Relaxed surfaces of ZnAlAsSe (R3m)

Miller indices refer to the conventional cell with roughly a = 4.0 Å, c = 19.4 Å. A slab's termination, or an adsorbate's site, needn't be the most stable one. Unless it was free, the lattice is the bulk crystal's, which may come from another functional.

A (11-20) slab (7 Al, 7 As, 7 Se and 7 Zn atoms), relaxed in r2SCAN+rVV10:
28
Lattice="6.9179 0 0 -2.3092 6.5263 0 0 0 25.9307" pbc="T T F"
As 2.419 0.743 6.706
Se 4.539 4.061 6.848
Zn -1.985 6.399 7.434
Al 2.506 3.001 7.453
Al 3.345 0.06 8.855
Zn 5.698 3.309 8.892
Se 5.658 0.842 8.996
As 1.053 4.137 8.983
As 2.274 0.845 10.936
Zn -0.012 0.053 10.992
Al 2.186 3.284 10.986
Se 4.491 4.097 10.952
Al 3.361 0.035 12.965
Se 5.662 0.842 12.965
Zn 5.707 3.318 12.965
As 1.067 4.125 12.965
Zn -0.012 0.053 14.939
Al 2.186 3.284 14.945
As 2.274 0.845 14.995
Se 4.491 4.097 14.979
Se 5.658 0.842 16.935
As 1.053 4.137 16.948
Zn 5.698 3.309 17.039
Al 3.345 0.06 17.076
Al 2.506 3.001 18.478
Zn -1.985 6.399 18.497
Se 4.539 4.061 19.083
As 2.419 0.743 19.224

A (01-18) slab (7 Al, 7 As, 7 Se and 7 Zn atoms), relaxed in r2SCAN+rVV10 with the first 12 atoms held:
28
Lattice="3.9969 0 0 0 11.3019 0 0 0 25.9935" pbc="T T F"
Se 0 1.37 10.965
Zn 1.998 2.832 11.034
As 0 7.051 11.008
Al 1.998 8.438 10.971
Zn 0 0.005 13.031
As 1.998 4.224 13.005
Al 0 5.611 12.968
Se 1.998 9.845 12.962
As 0 1.397 15.003
Al 1.998 2.784 14.966
Se 0 7.018 14.96
Zn 1.998 8.48 15.029
As 0 1.28 6.836
Se 0 6.886 6.784
Zn 1.998 8.057 7.429
Al 1.998 2.407 7.521
Zn 0 5.775 8.932
Al 0 11.262 8.916
Se 1.998 4.257 9
As 1.998 9.873 9.002
Se 1.998 4.249 16.927
As 1.998 9.872 17.014
Al 0 11.255 16.995
Zn 0 5.76 17.143
Zn 1.998 2.419 18.449
Al 1.998 8.022 18.578
Se 0 1.259 19.071
As 0 6.885 19.277
